Ag2MnPbTe4 (I-42m)

This crystal was derived from Ag2HgSnTe4 (I-42m; itself a constructed crystal) by replacing Sn by Pb, then replacing Hg by Mn.

Method
r2SCAN: meta-GGA DFT, gave the structure
HSE06: hybrid DFT, relaxed for itself
PBEsol: plane-wave DFT, relaxed for itself

Computing times, on virtual CPUs of a shared AMD EPYC server
Method | k-points | One run
r2SCAN | 7×7×7 | 2.5 min on 2 CPUs
PBEsol | 7×7×7 | 3.4 min on 1 CPU
r2SCAN (second run) | 7×7×7 | 1.9 min on 2 CPUs
HSE06 | 6×6×6 | 1.9 min on 16 CPUs
PBEsol+DMFT (w2dynamics) | 6×6×6 | not given
One run is the wall time to compute the 8-atom cell from scratch, at fixed geometry with those k-points, plus any analysis of its bands, orbitals and charges, which differs between methods. DMFT's k-points and times are for primitive cells, which can have fewer atoms, and one run covers its bands and all the iterations of its loop.

r2SCAN tends to overstate a metal's moments. The formation energy's elemental references include antiferromagnetic fcc Mn. HSE06 tends to make a metal's bands too wide and its moments too large, so a GGA is often nearer to measurement. The density of states is a broadened average over interpolated bands, and can be 20% or more from the value at the Fermi level itself. Bulk Ag2MnPbTe4 was computed with parallel spins. At its relaxed geometry under PBEsol, the lower of two antiparallel starts ends about 75 meV per magnetic atom higher, and no other order was tried.

Properties
Property | r2SCAN | HSE06 | PBEsol
Formation energy (eV/atom) | −0.234 | −0.286 | −0.020
Spin moment per atom (μB) | 0.52 | 0.62 | 0.43
Volume per atom (Å³) | 33.66 | 34.12 | 31.89
Bulk modulus (GPa) | n/a | n/a | 44
Density of states at E_F (states/eV per atom) | 0.41 | 0.06 | 0.44
Shear modulus (GPa) | n/a | n/a | 6

It has no band gap in r2SCAN, and the states at the Fermi level are mainly Te p. It has none in HSE06 either. Dynamical mean-field theory (PBEsol+DMFT in w2dynamics; U = 6 eV and J = 0.76 eV on Mn d; a static U of 2 eV on Te p) describes the paramagnet at 600 K. Such results depend on U and J, and some true Mott insulators stay metals. The paramagnet is a metal whose carriers scatter off the localised d electrons of Mn, so no mass enhancement is given. It has unscreened d moments of up to 4.2 μB.

Stability
At 0 K, r2SCAN finds no imaginary vibration at the zone centre.

Structure
The crystal is tetragonal (I-42m). Its primitive cell in extended XYZ format, in Å:
8
Lattice="-3.2153 3.2153 6.5121 3.2153 -3.2153 6.5121 3.2153 3.2153 -6.5121" pbc="T T T"
Ag 3.215 0 3.256
Ag 0 3.215 3.256
Pb 0 0 6.512
Te 1.73 -1.73 4.829
Te 1.485 1.485 1.683
Te -1.73 1.73 4.829
Te 1.73 1.73 8.195
Mn 0 0 0